Relaxed structures from a DFT study of these cases:
- an O vacancy with 2 N in place of 2 O beside it near the interface of amorphous SiO2 on amorphous InGaZnO4 (model 2)
- an O vacancy near the interface of amorphous SiO2 on amorphous InGaZnO4 (model 2)

They can include metastable forms and reference structures, such as a clean host or a free molecule. Learned potentials proposed many of the starting structures, and made any amorphous part.

A periodic cell (Ga20In20N2O147Si35Zn20, charge +2, net moment 2 μB), relaxed in r2SCAN:
244
Lattice="11 0 0 0 11 0 0 0 26.7144" pbc="T T T"
O 6.954 1.387 0.104
Zn 8.891 1.563 0.101
O 3.563 9.076 0.143
O 7.161 3.858 0.543
Zn 10.788 3.648 0.667
O 6.789 6.904 0.804
Zn 5.861 0.088 0.928
O 6.923 9.511 0.9
Ga 2.577 10.55 1.141
Zn 2.724 7.59 1.259
N 9.926 8.422 1.515
O 9.486 2.508 1.717
O 3.979 6.238 1.679
O 4.253 0.063 1.837
Zn 2.382 2.572 1.78
O 1.531 9.189 1.821
N 9.141 5.571 1.991
O 1.601 0.884 2.149
O 1.042 4.058 2.065
Zn 10.65 6.781 2.357
Zn 10.652 1.019 2.561
In 7.839 3.463 2.65
In 5.72 6.645 2.618
In 8.288 9.296 2.583
O 1.473 6.877 2.925
O 3.566 3.396 2.96
In 2.847 5.305 3.215
O 9.136 0.018 3.284
O 6.556 2.047 3.411
Ga 4.63 10.276 3.518
O 7.411 7.634 3.563
O 6.758 5.076 3.662
Ga 1.668 8.627 3.66
O 3.595 8.77 3.699
O 6.487 10.251 3.762
In 0.153 3.776 3.929
Ga 8.525 5.993 3.873
Zn 4.77 2.454 4.07
O 0.226 1.786 4.319
O 9.157 4.093 4.334
Zn 1.946 0.886 4.387
O 4.45 6.283 4.424
O 3.915 0.644 4.523
O 10.076 6.784 4.476
Ga 7.242 0.804 4.594
O 0.954 10.082 4.611
Zn 10.069 0.068 5.113
O 1.619 4.746 5.127
Zn 6.893 8.653 5.272
Ga 5.728 5.168 5.366
O 1.816 7.839 5.527
Ga 3.738 7.751 5.472
O 8.669 1.369 5.633
O 4.569 3.681 5.644
O 5.054 9.061 5.964
O 8.458 9.569 5.966
Ga 2.78 3.676 6.207
In 0.24 6.426 6.2
O 6.615 6.748 6.17
O 6.214 0.996 6.271
O 2.389 1.844 6.288
In 9.083 3.297 6.432
O 7.072 4.24 6.382
Ga 1.112 9.537 6.473
In 4.321 0.113 6.571
O 10.995 0.025 6.895
O 9.548 5.34 7.043
O 3.965 6.691 7.024
Zn 6.186 2.757 7.32
Ga 7.761 5.824 7.324
O 2.714 9.914 7.273
Zn 7.955 0.486 7.367
Ga 0.899 1.521 7.423
O 10.948 3.09 7.404
O 10.905 8.365 7.436
Ga 9.077 8.877 7.547
Zn 5.536 7.732 7.56
O 2.792 4.158 7.964
O 8.081 2.342 8.132
O 1.066 6.129 8.209
O 8.239 7.433 8.32
Ga 2.974 6.019 8.402
O 4.439 0.665 8.608
O 8.404 10.163 8.728
Zn 0.171 4.462 8.8
Zn 3.36 2.529 8.897
O 5.414 3.104 9.027
O 5.428 8.813 9.045
O 1.687 1.45 9.08
O 7.216 5.273 9.055
In 3.533 9.762 9.21
Ga 0.675 7.863 9.252
O 2.586 7.774 9.541
Ga 8.625 2.737 9.841
O 4.228 5.832 9.795
Ga 8.741 6.204 9.813
Ga 5.683 4.69 9.933
O 0.526 9.625 10.02
Zn 9.825 10.582 10.036
O 9.983 1.523 10.119
O 9.515 4.415 10.151
O 10.33 7.124 10.237
In 6.994 8.942 10.365
In 5.29 1.382 10.474
Ga 0.711 1.982 10.524
O 1.045 3.831 10.771
O 3.685 2.655 10.861
O 7.374 2.172 11.105
O 3.492 10.625 11.086
Ga 3.729 7.102 11.153
O 7.885 7.123 11.177
O 6.096 10.653 11.318
O 8.72 9.747 11.506
Ga 2.731 3.932 11.662
O 5.926 4.757 11.754
In 1.567 10.128 11.76
Zn 10.575 4.674 11.933
O 5.335 7.905 11.862
O 0.91 1.116 12.107
O 3.009 5.694 12.226
In 9.664 7.959 12.262
O 2.723 8.277 12.276
In 7.624 0.402 12.473
Zn 6.941 3.406 12.688
O 10.798 6.313 12.833
In 6.706 6.421 12.793
In 4.387 9.662 12.793
Zn 1.481 7.053 13.181
O 0.316 9.072 13.299
O 2.553 3.44 13.422
O 6.18 1.853 13.475
O 8.097 4.758 13.525
O 10.344 3.477 13.597
O 9.025 0.731 13.834
O 8.179 7.596 13.832
O 2.455 10.489 13.807
In 0.938 2.105 13.912
O 5.644 10.489 14.181
In 3.468 5.072 14.274
O 5.28 6.224 14.404
Si 1.149 9.855 14.496
Si 9.183 4.111 14.576
Si 5.622 1.005 14.758
O 0.186 0.076 15.004
O 2.178 6.508 15.07
Si 9.542 10.992 15.145
O 4.158 1.533 15.221
O 8.974 9.508 15.332
O 8.302 3.032 15.407
Si 8.182 8.115 15.367
O 4.035 8.24 15.615
O 1.644 2.47 15.746
Si 5.306 7.234 15.711
O 9.861 5.018 15.755
O 6.614 8.138 15.803
O 1.441 8.911 15.763
O 6.61 1.164 16.043
Si 3.17 2.4 16.145
Si 2.53 7.764 16.056
O 3.879 3.975 16.155
O 9.206 0.803 16.489
Si 7.999 1.87 16.485
O 8.899 7.249 16.507
O 5.092 6.214 16.951
Si 9.401 5.836 17.083
Si 4.652 4.737 17.427
O 2.555 7.495 17.633
O 3.183 1.921 17.675
O 5.915 3.875 17.855
O 8.215 5.085 17.892
O 7.998 2.436 17.992
O 10.556 6.135 18.176
O 0.757 0.75 18.421
Si 7.401 3.835 18.502
O 3.634 4.822 18.652
Si 2.033 1.739 18.79
Si 2.57 7.898 19.2
O 1.408 3.153 19.263
O 9.883 9.733 19.279
O 2.977 9.437 19.462
Si 10.858 0.024 19.573
Si 10.863 6.513 19.727
O 1.123 7.514 19.782
O 2.901 1.057 19.983
O 3.634 7.026 20.029
O 7.368 3.842 20.113
Si 3.799 5.436 20.149
O 9.904 1.095 20.359
O 0.147 5.117 20.524
O 9.697 7.38 20.47
Si 2.555 10.582 20.535
Si 9.305 8.945 20.619
Si 1.28 3.958 20.657
O 5.268 5.244 20.722
O 0.957 10.505 20.663
O 2.678 4.696 21.043
O 7.712 8.991 20.988
Si 6.504 4.444 21.339
Si 9.382 0.55 21.8
O 1.003 2.83 21.796
O 7.763 0.484 21.946
O 9.816 9.94 21.866
O 3.188 10.442 21.992
O 7.4 5.474 22.181
Si 7.246 9.948 22.237
O 5.872 3.267 22.257
O 5.656 9.813 22.318
O 10.017 1.498 22.947
Si 4.415 10.567 23.002
Si 0.457 2.21 23.165
O 4.891 1.069 23.355
O 9.661 4.928 23.371
O 8.918 7.348 23.407
Si 8.306 5.836 23.454
Si 5.282 2.606 23.578
O 7.816 9.634 23.748
O 1.325 1.127 24.041
O 3.905 3.294 24.171
O 0.497 3.405 24.256
O 0.996 5.958 24.28
Si 8.904 8.626 24.393
O 3.939 9.874 24.381
Si 10.824 4.843 24.46
O 6.409 2.806 24.752
O 7.519 5.565 24.82
O 10.311 9.247 24.836
O 3.311 7.297 24.855
Si 2.127 6.319 25.383
Si 4.082 8.637 25.391
O 5.67 8.325 25.519
Si 1.137 1.209 25.653
Si 3.4 3.435 25.693
O 8.279 8.082 25.844
O 2.759 4.896 25.936
O 10.234 4.857 25.996
O 10.7 1.712 26.248
O 2.285 2.314 26.249
O 1.492 10.76 26.302
Si 6.272 2.841 26.358
O 1.366 7.111 26.585
Si 6.848 8.234 26.591
In 0.235 8.94 26.623
O 4.676 3.047 26.673
In 8.297 5.596 26.68

A periodic cell (Ga20In20N2O147Si35Zn20, charge +2, net moment 2 μB), relaxed in r2SCAN:
244
Lattice="11 0 0 0 11 0 0 0 26.7144" pbc="T T T"
Zn 8.846 1.406 0.049
In 8.321 5.682 0.043
O 1.248 7.015 0
O 6.945 1.436 0.095
O 3.216 9.002 0.258
Zn 10.652 3.452 0.611
O 7.128 3.946 0.559
O 6.943 7.165 0.882
O 7.213 9.781 0.94
Ga 2.734 10.667 1.02
Zn 0.251 6.02 1.535
N 10.382 8.926 1.451
Zn 6.25 0.453 1.624
O 9.463 2.302 1.704
O 4.117 6.166 1.651
Zn 2.31 2.474 1.783
Zn 3.017 7.732 1.757
O 4.388 10.965 1.796
O 1.019 4.005 1.932
N 9.378 5.533 1.872
O 1.628 0.685 2.1
O 0.489 9.105 2.186
Zn 10.623 0.895 2.574
In 7.992 3.543 2.626
In 5.889 6.556 2.597
In 8.432 9.199 2.586
O 1.57 6.785 2.801
O 3.498 3.238 2.995
O 6.652 1.89 3.184
In 3.026 5.224 3.225
O 9.102 10.947 3.411
O 3.54 8.668 3.469
Ga 4.631 10.124 3.528
O 6.711 4.914 3.571
Ga 9.039 6.164 3.632
O 7.645 7.538 3.609
O 6.519 10.196 3.671
In 0.281 3.706 3.912
Ga 0.867 8.178 3.94
Zn 4.868 2.359 3.99
O 0.327 1.7 4.238
Zn 1.985 0.714 4.398
O 9.338 4.306 4.355
O 4.54 6.263 4.397
O 3.938 0.559 4.477
Ga 7.388 0.729 4.505
O 10.367 7.134 4.538
O 0.849 9.952 4.727
O 1.729 4.713 5.096
Zn 10.123 0.07 5.202
Ga 5.853 5.119 5.284
Ga 3.705 7.727 5.332
Zn 6.956 8.607 5.257
O 8.745 1.454 5.577
O 4.679 3.611 5.558
O 1.817 7.731 5.553
O 5.022 9.064 5.745
O 8.452 9.607 6.029
O 6.288 0.974 6.181
Ga 2.898 3.619 6.15
O 6.622 6.76 6.171
O 2.439 1.802 6.277
In 0.325 6.339 6.344
In 9.148 3.355 6.436
O 7.144 4.252 6.381
In 4.378 0.108 6.535
Ga 1.129 9.552 6.578
O 0.028 0.06 6.993
O 3.927 6.755 6.975
O 9.573 5.398 7.059
Zn 7.998 0.485 7.326
Zn 6.249 2.739 7.276
Ga 7.773 5.864 7.328
O 2.776 9.892 7.268
Ga 0.957 1.565 7.446
O 0.02 3.148 7.417
Zn 5.491 7.76 7.479
O 10.953 8.354 7.51
Ga 9.116 8.884 7.59
O 2.914 4.148 7.894
O 8.145 2.334 8.113
O 1.134 6.087 8.32
Ga 3.046 5.996 8.373
O 8.264 7.452 8.36
O 4.491 0.674 8.575
O 8.438 10.184 8.75
Zn 3.43 2.54 8.883
Zn 0.24 4.423 8.915
O 5.487 8.863 8.95
O 5.489 3.097 8.998
O 1.75 1.483 9.099
O 7.269 5.265 9.052
In 3.587 9.776 9.21
Ga 0.729 7.86 9.321
O 2.642 7.797 9.573
Ga 8.662 2.721 9.835
O 4.274 5.831 9.777
Ga 8.779 6.189 9.829
Ga 5.728 4.683 9.919
O 10.034 1.525 10.12
O 0.557 9.626 10.057
Zn 9.858 10.587 10.059
O 9.548 4.4 10.185
O 10.367 7.11 10.273
In 7.045 8.931 10.304
In 5.356 1.386 10.445
Ga 0.758 1.967 10.547
O 3.763 2.682 10.849
O 1.083 3.82 10.803
O 7.415 2.154 11.104
Ga 3.741 7.098 11.146
O 3.515 10.634 11.087
O 7.912 7.118 11.183
O 6.124 10.633 11.282
O 8.748 9.735 11.514
Ga 2.783 3.922 11.676
O 5.968 4.751 11.742
O 5.357 7.902 11.818
In 1.603 10.121 11.788
Zn 10.598 4.664 11.975
O 0.941 1.11 12.131
O 3.043 5.689 12.226
In 9.68 7.95 12.282
O 2.756 8.271 12.308
In 7.628 0.367 12.478
Zn 6.974 3.397 12.68
In 6.715 6.423 12.785
In 4.428 9.654 12.766
O 10.822 6.307 12.868
Zn 1.494 7.073 13.214
O 0.341 9.058 13.325
O 2.58 3.439 13.436
O 6.199 1.852 13.472
O 10.358 3.457 13.625
O 8.111 4.744 13.551
O 8.181 7.591 13.841
O 2.472 10.489 13.831
O 9.004 0.687 13.868
In 0.966 2.098 13.934
O 5.67 10.489 14.158
In 3.472 5.086 14.289
O 5.277 6.258 14.399
Si 1.166 9.856 14.519
Si 9.193 4.092 14.6
Si 5.639 1.002 14.749
O 0.194 0.076 15.013
O 2.189 6.515 15.114
O 4.178 1.528 15.227
Si 9.552 10.96 15.17
O 8.321 3.012 15.44
Si 8.176 8.1 15.38
O 9.03 9.459 15.376
Si 5.307 7.258 15.714
O 4.033 8.258 15.653
O 1.671 2.471 15.767
O 9.872 5 15.779
O 6.604 8.18 15.791
O 1.444 8.921 15.796
O 6.619 1.14 16.041
Si 2.534 7.777 16.1
Si 3.2 2.398 16.159
O 3.905 3.975 16.164
O 9.209 0.769 16.515
Si 8.004 1.839 16.501
O 8.81 7.185 16.53
O 5.108 6.225 16.95
Si 9.403 5.811 17.107
Si 4.675 4.748 17.43
O 3.208 1.914 17.691
O 2.558 7.532 17.684
O 5.945 3.895 17.852
O 7.977 2.385 18.016
O 8.293 5.021 17.984
O 10.579 6.192 18.152
O 0.765 0.745 18.396
Si 7.41 3.791 18.536
O 3.655 4.824 18.655
Si 2.031 1.74 18.782
O 1.388 3.16 19.222
O 9.849 9.754 19.216
Si 2.565 7.905 19.259
Si 10.831 0.038 19.531
O 2.974 9.436 19.571
Si 10.836 6.543 19.717
O 1.111 7.521 19.832
O 2.865 1.068 20.007
O 7.316 3.764 20.147
O 3.632 7.011 20.064
Si 3.782 5.417 20.164
O 9.864 1.124 20.283
O 9.641 7.415 20.419
O 0.095 5.125 20.492
Si 9.22 8.977 20.539
Si 1.228 3.965 20.615
Si 2.502 10.607 20.591
O 0.899 10.526 20.657
O 5.228 5.187 20.782
O 7.613 9.048 20.88
O 2.623 4.693 21.022
Si 6.435 4.325 21.379
Si 9.293 0.59 21.708
O 0.934 2.826 21.74
O 7.667 0.545 21.805
O 9.71 9.978 21.785
Si 7.133 10.019 22.118
O 3.079 10.517 22.084
O 5.761 3.124 22.241
O 7.332 5.284 22.292
O 5.543 9.862 22.281
O 9.932 1.512 22.879
Si 0.383 2.205 23.105
Si 4.324 10.548 23.084
O 8.645 7.396 23.27
O 9.683 5.075 23.4
Si 8.242 5.837 23.486
O 4.829 1.011 23.56
Si 5.23 2.569 23.638
O 7.722 9.748 23.63
O 1.255 1.108 23.97
O 3.859 3.297 24.206
O 0.442 3.394 24.199
Si 8.778 8.685 24.221
O 1.054 5.938 24.357
O 3.821 9.764 24.424
Si 10.836 4.852 24.473
O 10.29 9.184 24.474
O 6.378 2.881 24.762
O 7.543 5.638 24.907
O 3.32 7.231 25.085
Si 2.121 6.239 25.544
Si 1.103 1.173 25.581
Si 3.994 8.638 25.554
Si 3.388 3.378 25.742
O 8.253 8.309 25.75
O 5.574 8.566 25.838
O 10.273 4.824 26.006
O 2.706 4.807 26.069
O 10.659 1.633 26.172
O 2.273 2.22 26.223
In 0.258 8.894 26.19
O 1.486 10.716 26.231
Si 6.279 2.886 26.381
O 4.665 3.022 26.706
Si 6.934 8.504 26.679

A periodic cell (Ga20In20N2O147Si35Zn20, charge +4, net moment 2 μB), relaxed in r2SCAN:
244
Lattice="11 0 0 0 11 0 0 0 26.7144" pbc="T T T"
O 4.662 3.286 0.019
O 1.248 7.001 0.044
Zn 8.794 1.194 0.21
In 10.909 8.744 0.249
O 3.336 9.014 0.209
O 6.875 1.661 0.297
Zn 10.493 3.413 0.528
O 7.148 4.2 0.599
O 6.537 9.804 0.585
O 6.547 7.278 0.891
Zn 5.767 0.493 1.337
Ga 2.418 10.485 1.26
Zn 0.238 5.997 1.426
N 9.483 7.283 1.421
N 9.28 10.431 1.421
Zn 2.807 7.662 1.536
Zn 2.27 2.71 1.637
O 3.876 6.066 1.68
O 9.284 2.369 1.758
O 0.737 4.079 1.93
O 1.16 9.168 1.9
O 4.113 10.904 1.966
In 7.743 8.895 2.087
O 1.612 0.975 2.263
O 9.776 10.686 2.542
Zn 10.796 1.495 2.559
In 7.698 3.45 2.592
In 5.659 6.377 2.577
O 1.356 6.668 2.909
O 9.247 4.888 3.139
O 6.408 1.85 3.196
O 3.2 3.269 3.176
In 2.852 5.288 3.346
Ga 9.226 6.746 3.312
O 6.306 4.659 3.52
O 3.298 8.593 3.465
O 6.551 10.145 3.496
O 7.42 7.442 3.555
Ga 4.492 10.016 3.63
Ga 1.16 8.416 3.74
Zn 4.712 2.445 3.947
In 10.966 4.117 4.048
Zn 1.99 1.03 4.293
O 0.186 2.079 4.397
O 3.928 0.599 4.504
Ga 7.038 0.673 4.505
O 4.437 6.246 4.457
O 10.382 7.531 4.502
O 0.872 10.158 4.65
O 8.696 1.312 4.995
Zn 10.281 0.251 5.135
O 1.642 4.8 5.195
Ga 5.743 5.034 5.279
Zn 6.819 8.447 5.27
Ga 3.7 7.728 5.431
O 4.945 9.154 5.45
O 1.813 7.871 5.552
O 4.614 3.572 5.694
O 9.727 4.964 5.932
O 6.619 6.556 6.096
O 8.221 9.506 6.129
O 6.242 0.847 6.208
Ga 2.788 3.661 6.205
O 7.265 3.972 6.223
In 0.262 6.484 6.234
O 2.397 1.824 6.3
In 9.16 2.849 6.428
In 4.229 0.178 6.528
Ga 1.145 9.585 6.482
Ga 8.027 5.588 6.843
O 10.983 0.074 6.954
O 3.943 6.776 7.048
Zn 6.204 2.642 7.24
O 2.747 9.923 7.295
Zn 7.648 0.007 7.439
Ga 0.961 1.504 7.508
O 10.915 3.01 7.517
O 0.016 8.428 7.476
Ga 9.149 8.684 7.49
O 8.999 6.846 7.788
Zn 5.664 7.041 7.944
O 8.056 1.902 8.009
O 2.816 4.149 7.968
O 1.008 6.066 8.211
Ga 2.932 6.029 8.384
O 4.546 0.64 8.569
O 6.981 5.629 8.703
O 5.571 8.72 8.843
O 8.386 9.749 8.816
Zn 3.43 2.527 8.887
Zn 0.217 4.391 8.902
O 5.539 3.095 8.964
O 1.764 1.456 9.138
In 3.696 9.648 9.16
Ga 0.66 7.833 9.291
O 2.568 7.719 9.548
Ga 8.726 6.111 9.622
Ga 8.605 2.531 9.703
O 9.309 4.295 9.652
O 4.296 5.876 9.71
Ga 5.748 4.707 9.824
O 9.998 1.392 10.038
O 0.442 9.534 10.11
Zn 9.739 10.464 10.103
O 10.305 7.014 10.209
In 6.922 8.874 10.428
In 5.364 1.386 10.454
Ga 0.68 1.903 10.538
O 3.767 2.673 10.822
O 0.971 3.781 10.798
O 7.405 2.066 11.049
O 7.874 7.022 11.012
O 3.494 10.519 11.022
Ga 3.73 7.046 11.165
O 6.058 10.619 11.294
O 6.087 4.705 11.61
O 8.648 9.674 11.584
Ga 2.743 3.864 11.653
In 1.586 10.08 11.743
O 5.361 7.878 11.813
O 0.904 1.064 12.113
Zn 10.854 4.603 12.235
O 3.078 5.608 12.181
In 9.669 7.883 12.177
O 2.766 8.223 12.312
In 7.524 0.282 12.587
Zn 7.04 3.346 12.621
In 6.743 6.344 12.741
O 10.863 6.328 12.849
In 4.374 9.631 12.805
Zn 1.482 7.141 13.309
O 0.336 9.025 13.291
O 2.444 3.433 13.398
O 6.141 1.891 13.462
O 8.137 4.697 13.517
O 10.361 3.397 13.688
O 8.203 7.524 13.747
O 8.995 0.742 13.835
O 2.439 10.491 13.791
In 0.946 1.987 13.96
O 5.688 10.527 14.113
In 3.427 5.027 14.288
O 5.259 6.175 14.316
Si 1.138 9.837 14.491
Si 9.175 4.064 14.631
Si 5.602 1.037 14.755
O 0.154 0.046 14.991
O 2.179 6.487 15.113
Si 9.501 10.972 15.138
O 4.125 1.501 15.236
O 8.95 9.473 15.234
Si 8.183 8.066 15.287
O 8.282 3.004 15.453
O 4.042 8.219 15.531
Si 5.302 7.191 15.626
O 6.605 8.103 15.666
O 1.454 8.899 15.749
O 1.645 2.455 15.763
O 9.86 4.996 15.777
O 6.577 1.163 16.044
Si 2.559 7.77 16.073
Si 3.163 2.385 16.188
O 3.883 3.95 16.152
O 9.153 0.747 16.5
Si 7.968 1.843 16.53
O 8.869 7.221 16.453
O 5.09 6.19 16.876
Si 9.376 5.833 17.095
Si 4.635 4.742 17.432
O 3.155 1.958 17.727
O 2.623 7.575 17.65
O 5.882 3.886 17.913
O 8.191 5.067 17.882
O 7.953 2.418 18.032
O 10.503 6.183 18.196
O 0.735 0.777 18.455
Si 7.38 3.837 18.54
O 3.582 4.881 18.621
Si 1.996 1.777 18.843
Si 2.571 7.95 19.231
O 1.347 3.174 19.334
O 9.83 9.795 19.322
O 2.987 9.479 19.53
Si 10.838 0.06 19.617
Si 10.831 6.575 19.743
O 1.098 7.569 19.746
O 2.868 1.106 20.034
Si 3.758 5.456 20.14
O 3.608 7.05 20.061
O 7.383 3.892 20.155
O 9.911 1.155 20.405
O 9.674 7.442 20.503
O 0.115 5.187 20.554
Si 2.538 10.628 20.587
Si 1.228 4.013 20.71
O 5.23 5.216 20.678
Si 9.258 9.001 20.659
O 0.938 10.521 20.696
O 7.663 9.04 21.046
O 2.648 4.725 21.05
Si 6.472 4.486 21.357
Si 9.341 0.605 21.823
O 7.715 0.553 21.92
O 0.934 2.956 21.916
O 9.778 9.996 21.904
O 3.174 10.541 22.049
O 7.275 5.579 22.226
O 5.879 3.312 22.305
Si 7.192 10.034 22.263
O 5.612 9.856 22.459
O 9.962 1.525 23.003
Si 4.368 10.659 23.095
Si 0.372 2.278 23.249
O 4.929 1.131 23.457
O 9.443 4.936 23.496
Si 8.145 5.926 23.522
O 8.838 7.414 23.494
Si 5.299 2.677 23.642
O 7.827 9.791 23.769
O 1.287 1.221 24.117
O 3.896 3.343 24.208
O 0.301 3.439 24.391
O 0.745 6.017 24.372
Si 8.791 8.707 24.456
O 3.769 10.046 24.478
Si 10.619 4.873 24.559
O 6.409 2.953 24.826
O 2.894 7.486 24.783
O 7.361 5.726 24.908
O 10.17 9.192 25.133
Si 1.933 6.362 25.405
O 5.299 8.206 25.37
Si 3.752 8.727 25.384
Si 1.119 1.224 25.726
Si 3.382 3.54 25.71
O 7.935 8.23 25.806
O 2.682 4.982 25.872
O 10.087 4.947 26.145
O 10.637 1.675 26.315
O 2.26 2.411 26.309
Si 6.283 3.101 26.425
Si 6.447 8.441 26.416
O 1.456 10.818 26.414
In 8.253 6.052 26.7

A periodic cell (Ga20In20N2O147Si35Zn20, charge +2), relaxed in r2SCAN:
244
Lattice="11 0 0 0 11 0 0 0 26.7144" pbc="T T T"
O 4.646 3.312 0.006
O 1.302 7.108 0.046
O 3.339 9.184 0.152
O 6.77 1.615 0.289
In 10.673 8.854 0.441
Zn 8.807 1.043 0.515
Zn 10.334 3.402 0.51
O 7.183 4.161 0.524
Zn 5.403 0.395 0.71
O 6.302 9.701 0.652
O 6.523 7.138 0.836
Zn 0.274 6.001 1.278
N 9.598 7.106 1.362
Zn 2.877 7.759 1.4
N 9.34 10.36 1.417
Ga 2.256 10.585 1.369
Zn 2.099 2.666 1.713
O 3.787 6.116 1.696
O 9.179 2.49 1.836
O 0.692 4.093 1.76
O 3.947 0.252 1.863
O 1.332 9.04 2.055
In 7.71 9.378 2.221
O 1.369 0.999 2.473
In 7.628 3.692 2.607
In 5.497 6.843 2.654
Zn 10.449 1.453 2.949
O 9.546 10.733 2.92
O 4.183 8.538 2.981
O 1.143 6.43 3.093
O 3.061 3.271 3.244
Ga 9.144 6.877 3.21
O 6.25 5.016 3.398
O 9.126 5.029 3.381
In 2.92 5.325 3.376
Ga 4.616 10.232 3.376
O 6.439 2.219 3.512
O 7.448 7.755 3.499
O 6.492 10.424 3.601
In 0.075 4.424 3.787
Ga 0.926 8.295 3.772
Zn 4.59 2.431 3.969
Zn 1.881 0.937 4.386
O 3.892 0.514 4.525
O 10.781 2.545 4.544
O 10.294 7.626 4.519
Ga 7.052 0.899 4.587
O 4.368 6.283 4.586
O 0.817 10.087 4.689
Zn 9.893 10.493 5.064
Ga 5.777 5.045 5.193
O 1.649 4.864 5.283
Zn 6.862 8.468 5.306
O 8.707 1.048 5.357
O 1.919 7.879 5.432
O 4.585 3.616 5.679
Ga 3.78 7.693 5.66
O 5.017 9.072 5.662
O 8.425 9.437 6.044
O 7.303 4.018 6.08
O 6.631 6.577 6.118
O 2.237 1.823 6.18
In 9.392 2.93 6.183
Ga 2.759 3.639 6.178
O 9.755 5.107 6.22
In 0.383 6.454 6.226
O 6.255 0.908 6.303
Ga 1.152 9.6 6.507
In 4.385 10.976 6.517
Ga 8.053 5.607 6.845
O 10.929 10.987 6.977
Zn 6.324 2.732 7.207
O 3.973 6.735 7.22
Zn 7.977 0.246 7.289
O 2.78 9.825 7.286
Ga 0.891 1.452 7.472
O 0.065 8.332 7.452
Ga 9.2 8.703 7.544
O 10.89 2.97 7.652
O 8.771 6.973 7.947
O 8.186 2.133 7.97
O 2.782 4.052 7.98
Zn 5.766 6.977 7.972
O 1.061 6.052 8.281
Ga 2.958 5.904 8.467
O 4.508 0.544 8.58
O 8.427 9.892 8.741
Zn 3.43 2.412 8.84
O 7.006 5.471 8.761
O 5.531 3.021 8.924
Zn 0.325 4.345 8.905
O 5.585 8.63 8.904
O 1.766 1.346 9.084
In 3.702 9.584 9.176
Ga 0.704 7.793 9.303
O 2.606 7.686 9.63
Ga 8.683 2.577 9.696
Ga 8.718 6.111 9.664
O 4.257 5.743 9.814
Ga 5.726 4.597 9.854
O 9.423 4.339 10.026
O 10.013 1.39 10.118
O 0.499 9.528 10.063
Zn 9.799 10.462 10.053
O 10.304 7.056 10.218
In 5.391 1.339 10.392
In 6.962 8.896 10.409
Ga 0.74 1.849 10.503
O 3.791 2.635 10.784
O 1.031 3.719 10.777
O 7.432 2.074 11.02
O 7.865 7.034 11.037
O 3.525 10.444 11.053
Ga 3.724 7.013 11.2
O 6.095 10.611 11.301
O 8.692 9.67 11.541
Ga 2.759 3.816 11.642
O 6.058 4.671 11.648
In 1.608 10.02 11.74
O 5.35 7.848 11.847
Zn 10.537 4.581 11.922
O 0.965 1.021 12.093
O 3.021 5.574 12.214
In 9.68 7.872 12.19
O 2.748 8.164 12.37
In 7.604 0.322 12.507
Zn 7.044 3.325 12.613
In 6.74 6.335 12.73
O 10.804 6.227 12.794
In 4.378 9.585 12.84
Zn 1.459 6.971 13.235
O 0.315 8.996 13.271
O 2.596 3.314 13.392
O 6.196 1.844 13.459
O 8.159 4.691 13.483
O 10.383 3.414 13.604
O 9.038 0.721 13.819
O 8.196 7.525 13.755
O 2.452 10.431 13.802
In 0.959 2.01 13.898
O 5.692 10.48 14.14
In 3.464 4.97 14.267
O 5.29 6.124 14.331
Si 1.138 9.783 14.472
Si 9.221 4.062 14.579
Si 5.64 0.994 14.745
O 0.177 0.002 14.989
O 2.182 6.404 15.093
Si 9.529 10.956 15.128
O 4.164 1.465 15.23
Si 8.181 8.059 15.292
O 8.931 9.476 15.256
O 8.328 2.999 15.412
O 4.038 8.158 15.514
Si 5.31 7.147 15.63
O 1.656 2.418 15.724
O 6.607 8.068 15.697
O 1.437 8.82 15.72
O 9.88 4.985 15.755
O 6.617 1.155 16.034
Si 2.548 7.698 16.033
O 3.9 3.91 16.143
Si 3.175 2.345 16.151
O 8.894 7.212 16.445
O 9.195 0.754 16.482
Si 8.008 1.849 16.5
O 5.103 6.152 16.885
Si 9.385 5.813 17.074
Si 4.644 4.699 17.424
O 2.617 7.513 17.615
O 3.162 1.92 17.692
O 5.89 3.845 17.912
O 8.18 5.062 17.851
O 7.992 2.425 18.004
O 10.501 6.138 18.194
O 0.752 0.745 18.425
Si 7.392 3.826 18.532
O 3.585 4.843 18.606
Si 2.012 1.743 18.816
Si 2.572 7.915 19.187
O 1.377 3.144 19.311
O 9.847 9.76 19.304
O 2.998 9.446 19.463
Si 10.858 0.026 19.591
Si 10.845 6.539 19.738
O 1.103 7.545 19.715
O 2.892 1.065 19.996
O 3.605 7.025 20.029
O 7.398 3.885 20.147
Si 3.779 5.435 20.117
O 9.947 1.135 20.369
O 0.159 5.152 20.541
O 9.699 7.416 20.503
Si 2.563 10.584 20.543
O 5.271 5.24 20.614
Si 1.268 3.969 20.702
Si 9.287 8.98 20.663
O 0.966 10.475 20.653
O 2.688 4.689 21.036
O 7.697 9.029 21.048
Si 6.491 4.516 21.347
Si 9.381 0.603 21.8
O 7.756 0.553 21.871
O 0.997 2.886 21.881
O 9.819 9.994 21.879
O 3.204 10.475 21.996
O 7.301 5.617 22.188
O 5.843 3.388 22.307
Si 7.236 10.042 22.261
O 5.651 9.88 22.419
O 9.997 1.537 22.96
Si 4.397 10.678 23.039
Si 0.408 2.277 23.249
O 4.907 1.178 23.328
O 9.478 5 23.426
Si 8.165 5.967 23.504
O 8.81 7.471 23.489
Si 5.256 2.714 23.631
O 7.863 9.836 23.762
O 1.275 1.228 24.167
O 3.847 3.331 24.221
O 0.352 3.5 24.303
O 0.742 6.08 24.373
O 3.836 10.109 24.446
Si 10.632 4.911 24.522
Si 8.788 8.737 24.501
O 2.879 7.567 24.746
O 6.369 2.935 24.808
O 7.379 5.744 24.875
O 10.174 9.163 25.174
Si 1.929 6.445 25.403
O 5.278 8.197 25.368
Si 3.758 8.788 25.362
Si 3.346 3.579 25.735
Si 1.042 1.288 25.781
O 2.687 5.047 25.833
O 7.899 8.292 25.833
O 10.065 4.935 26.069
O 10.556 1.745 26.267
O 2.221 2.455 26.346
Si 6.268 3.08 26.418
Si 6.408 8.347 26.467
O 1.356 10.902 26.526
In 8.247 6.044 26.701
